Relaxed structures: Fm-3m PbS(110) on Pnma Ca2SiO4(100)

4 cells of PbS(110) on 3 of Ca2SiO4(100), with [1-10] along [01-1]; the film is strained by +4.5% and −1.7% in the plane and −0.7% along its normal. The learned potential PET-MAD placed the film on the substrate, for up to three pairs of terminations. DFT then relaxed up to 6 Å on each side of the interface, with the rest of the substrate held and the rest of the film rigid, and the same atoms of each slab alone.

The interface (48 Ca, 96 O, 44 Pb, 44 S and 24 Si atoms), relaxed in r2SCAN+rVV10:
256
Lattice="5.0723 6.7451 0 -10.1446 6.7451 0 0 0 57.6" pbc="T T F"
Ca -2.782 5.062 6.689
Ca 2.29 5.062 6.689
Ca -2.782 11.807 6.689
O -3.54 3.062 7.049
O 1.532 3.062 7.049
O -8.616 7.059 7.047
O -3.544 7.059 7.047
O 1.528 7.059 7.047
O -3.54 9.807 7.049
Si -8.037 8.432 7.746
Si -2.964 8.432 7.746
Si 2.108 8.432 7.746
O -1.367 1.685 7.947
O -6.439 8.431 7.947
O -1.367 8.431 7.947
O -6.552 5.06 8.382
O -1.479 5.06 8.382
O 3.593 5.06 8.382
Ca -0.057 0.055 8.818
Ca -0.056 3.319 8.815
Ca -5.129 6.8 8.818
Ca -0.057 6.8 8.818
Ca -5.128 10.064 8.815
Ca -0.056 10.064 8.815
O -8.737 8.431 9.261
O -3.665 8.431 9.261
O 1.408 8.431 9.261
O -3.797 5.059 9.776
O 1.275 5.059 9.776
O -3.797 11.804 9.776
Si -7.254 5.059 9.904
Si -2.182 5.059 9.904
Si 2.891 5.059 9.904
O -1.531 3.753 10.637
O -6.604 6.364 10.639
O -1.532 6.364 10.639
O 3.541 6.364 10.639
O -6.603 10.498 10.637
O -1.531 10.498 10.637
Ca -2.501 1.687 11.208
Ca -7.573 8.432 11.208
Ca -2.501 8.432 11.208
Ca -5.019 5.059 11.906
Ca 0.053 5.059 11.906
Ca -5.019 11.804 11.906
O -4.044 3 12.536
O 1.028 3 12.536
O -9.117 7.117 12.536
O -4.044 7.117 12.536
O 1.028 7.117 12.536
O -4.044 9.745 12.536
O -1.26 1.686 13.317
Si 0.366 1.686 13.275
O -6.332 8.431 13.317
Si -4.707 8.431 13.275
O -1.26 8.431 13.317
Si 0.366 8.431 13.275
O -6.099 5.059 13.919
O -1.026 5.059 13.919
O -6.099 11.804 13.919
Ca -2.536 3.373 14.356
Ca 2.536 3.373 14.356
Ca -7.609 6.745 14.356
Ca -2.536 6.745 14.356
Ca 2.536 6.745 14.356
Ca -2.536 10.118 14.356
O 1.026 1.686 14.794
O -4.046 8.431 14.794
O 1.026 8.431 14.794
Si -5.438 5.059 15.437
O -3.812 5.059 15.395
Si -0.366 5.059 15.437
O 1.26 5.059 15.395
Si -5.438 11.804 15.437
O -3.812 11.804 15.395
O -1.028 3.745 16.177
O -6.1 6.373 16.177
O -1.028 6.373 16.177
O 4.044 6.373 16.177
O -6.1 10.49 16.177
O -1.028 10.49 16.177
Ca -0.053 1.686 16.806
Ca -5.126 8.431 16.806
Ca -0.053 8.431 16.806
Ca -2.59 5.059 17.493
Ca 2.483 5.059 17.493
Ca -2.59 11.804 17.493
O -3.564 3 18.123
O 1.508 3 18.123
O -8.636 7.117 18.123
O -3.564 7.117 18.123
O 1.508 7.117 18.123
O -3.564 9.745 18.123
O -1.276 1.686 18.904
Si -7.974 8.431 18.862
O -6.348 8.431 18.904
Si -2.902 8.431 18.862
O -1.276 8.431 18.904
Si 2.17 8.431 18.862
O -6.582 5.059 19.506
O -1.51 5.059 19.506
O 3.563 5.059 19.506
Ca 0 0 19.943
Ca -5.072 3.373 19.943
Ca 0 3.373 19.943
Ca -5.072 6.745 19.943
Ca 0 6.745 19.943
Ca -5.072 10.118 19.943
O -8.635 8.431 20.38
O -3.563 8.431 20.38
O 1.51 8.431 20.38
Si -7.243 5.059 21.024
O -3.796 5.059 20.982
Si -2.17 5.059 21.024
O 1.276 5.059 20.982
Si 2.902 5.059 21.024
O -3.796 11.804 20.982
O -1.508 3.745 21.763
O -6.581 6.373 21.763
O -1.508 6.373 21.763
O 3.564 6.373 21.763
O -6.581 10.49 21.763
O -1.508 10.49 21.763
Ca -2.483 1.686 22.393
Ca -7.555 8.431 22.393
Ca -2.483 8.431 22.393
Ca 0.074 5.052 23.042
Ca -5.058 5.09 23.08
Ca -5.001 11.797 23.114
O -4.072 2.989 23.594
O 1.024 7.107 23.629
O -4.064 7.143 23.717
O -4.044 9.752 23.71
O 1.004 3 23.772
O -9.11 7.127 23.754
Si 0.362 8.427 24.347
O -1.277 1.663 24.489
Si 0.351 1.67 24.489
O -1.251 8.417 24.481
O -6.337 8.462 24.527
Si -4.711 8.461 24.471
O -6.14 5.071 25.049
O -0.964 5.147 25.072
O -6.242 11.76 25.054
Ca -2.546 3.428 25.334
Ca 2.509 6.718 25.451
Ca -2.576 6.756 25.464
Ca 2.481 3.335 25.575
Ca -7.598 6.739 25.637
Ca -2.513 10.161 25.569
O 1.09 8.432 25.832
O -4.005 8.463 25.981
O 0.924 1.688 26.055
O -3.762 5.04 26.35
O -3.882 11.791 26.293
Si -5.391 5.086 26.543
Si -5.456 11.724 26.517
Si -0.416 5.089 26.612
O 1.213 5.096 26.691
O -1.159 3.746 27.22
O -5.883 6.492 27.188
O -0.835 10.443 27.236
O 4.05 6.296 27.317
O -6.089 10.411 27.287
O -1.104 6.365 27.41
Ca -0.052 8.436 27.666
Ca -0.43 1.72 27.935
Ca -5.088 8.46 27.974
Pb 2.525 5.345 28.842
Pb -2.557 4.86 28.852
S 2.146 8.015 29.241
S -3.495 10.164 29.982
S -0.514 3.85 30.205
Pb -8.201 8.651 30.33
S -5.975 7.196 30.362
Pb -1.29 8.856 30.471
Pb -2.01 2.136 31.954
S 2.792 3.761 32.05
S -9.764 7.239 32.023
S -4.898 3.707 32.074
Pb -7.259 5.367 32.067
Pb -4.763 8.898 32.128
S -2.262 7.095 32.205
Pb 0.284 5.529 32.276
S -0.786 3.81 34.123
Pb -3.643 5.479 34.235
S -5.992 7.018 34.249
Pb -8.537 8.826 34.184
S 1.838 7.119 34.294
Pb -0.989 8.854 34.285
Pb -6.013 12.221 34.303
S -3.323 10.48 34.36
Pb -2.197 2.081 36.335
S -4.734 3.767 36.335
Pb -7.27 5.453 36.335
Pb 0.339 5.453 36.335
S -9.806 7.139 36.335
S -2.197 7.139 36.335
Pb -4.734 8.826 36.335
S -7.27 10.512 36.335
S -0.929 3.767 38.423
Pb -3.465 5.453 38.423
S -6.002 7.139 38.423
S 1.607 7.139 38.423
Pb -8.538 8.826 38.423
Pb -0.929 8.826 38.423
S -3.465 10.512 38.423
Pb -6.002 12.198 38.423
Pb -2.197 2.081 40.511
S -4.734 3.767 40.511
Pb -7.27 5.453 40.511
Pb 0.339 5.453 40.511
S -9.806 7.139 40.511
S -2.197 7.139 40.511
Pb -4.734 8.826 40.511
S -7.27 10.512 40.511
S -0.929 3.767 42.599
Pb -3.465 5.453 42.599
S -6.002 7.139 42.599
S 1.607 7.139 42.599
Pb -8.538 8.826 42.599
Pb -0.929 8.826 42.599
S -3.465 10.512 42.599
Pb -6.002 12.198 42.599
Pb -2.197 2.081 44.687
S -4.734 3.767 44.687
Pb -7.27 5.453 44.687
Pb 0.339 5.453 44.687
S -9.806 7.139 44.687
S -2.197 7.139 44.687
Pb -4.734 8.826 44.687
S -7.27 10.512 44.687
Pb 1.483 2.136 46.703
S -0.753 3.684 46.682
Pb -3.589 5.509 46.703
Pb 4.019 5.509 46.703
S -5.825 7.056 46.682
S 1.783 7.056 46.682
Pb -1.053 8.882 46.703
S -3.289 10.429 46.682
Pb -2.263 2.148 49.001
Pb -7.336 5.521 49.001
Pb 0.273 5.521 49.001
Pb -4.8 8.894 49.001
S 0.217 0.418 49.066
S -4.856 3.791 49.066
S 2.753 3.791 49.066
S -2.319 7.163 49.066
S -0.84 3.763 50.834
S -5.912 7.135 50.834
S 1.697 7.135 50.834
S -3.376 10.508 50.834
Pb 1.31 2.221 50.894
Pb -3.762 5.594 50.894
Pb 3.846 5.594 50.894
Pb -1.226 8.966 50.894

The strained slab of Fm-3m PbS(110) alone (44 Pb and 44 S atoms), relaxed in r2SCAN+rVV10:
88
Lattice="5.0723 6.7451 0 -10.1446 6.7451 0 0 0 34.56" pbc="T T F"
Pb 1.281 2.244 6.915
Pb -3.79 5.618 6.917
Pb 3.817 5.617 6.917
Pb -1.254 8.991 6.917
S -0.864 3.779 6.972
S -5.936 7.151 6.971
S 1.673 7.154 6.971
S -3.4 10.525 6.97
S 0.195 0.433 8.74
S -4.875 3.806 8.74
S 2.733 3.804 8.74
S -2.338 7.179 8.741
Pb -2.319 2.178 8.804
Pb -7.392 5.551 8.803
Pb 0.219 5.551 8.802
Pb -4.855 8.924 8.803
Pb 1.469 2.138 11.083
S -0.75 3.687 11.102
Pb -3.603 5.51 11.083
Pb 4.005 5.511 11.082
S -5.822 7.059 11.101
S 1.786 7.058 11.101
Pb -1.067 8.884 11.084
S -3.286 10.433 11.102
Pb -2.21 2.086 13.105
S -4.746 3.772 13.105
Pb -7.282 5.458 13.105
Pb 0.327 5.458 13.105
S -9.818 7.145 13.105
S -2.21 7.145 13.105
Pb -4.746 8.831 13.105
S -7.282 10.517 13.105
S -0.942 3.772 15.193
Pb -3.478 5.458 15.193
S -6.014 7.145 15.193
S 1.595 7.145 15.193
Pb -8.55 8.831 15.193
Pb -0.942 8.831 15.193
S -3.478 10.517 15.193
Pb -6.014 12.204 15.193
Pb -2.21 2.086 17.281
S -4.746 3.772 17.281
Pb -7.282 5.458 17.281
Pb 0.327 5.458 17.281
S -9.818 7.145 17.281
S -2.21 7.145 17.281
Pb -4.746 8.831 17.281
S -7.282 10.517 17.281
S -0.942 3.772 19.369
Pb -3.478 5.458 19.369
S -6.014 7.145 19.369
S 1.595 7.145 19.369
Pb -8.55 8.831 19.369
Pb -0.942 8.831 19.369
S -3.478 10.517 19.369
Pb -6.014 12.204 19.369
Pb -2.21 2.086 21.457
S -4.746 3.772 21.457
Pb -7.282 5.458 21.457
Pb 0.327 5.458 21.457
S -9.818 7.145 21.457
S -2.21 7.145 21.457
Pb -4.746 8.831 21.457
S -7.282 10.517 21.457
Pb 1.471 2.142 23.473
S -0.765 3.689 23.452
Pb -3.601 5.514 23.473
Pb 4.007 5.514 23.473
S -5.838 7.061 23.452
S 1.771 7.061 23.452
Pb -1.065 8.887 23.473
S -3.301 10.434 23.452
S 0.204 0.423 25.836
Pb -2.276 2.154 25.771
S -4.868 3.796 25.836
S 2.741 3.796 25.836
Pb -7.348 5.526 25.771
Pb 0.26 5.526 25.771
S -2.332 7.169 25.836
Pb -4.812 8.899 25.771
S -0.852 3.768 27.604
S -5.924 7.141 27.604
S 1.684 7.141 27.604
S -3.388 10.513 27.604
Pb 1.298 2.227 27.664
Pb -3.775 5.599 27.664
Pb 3.834 5.599 27.664
Pb -1.238 8.972 27.664
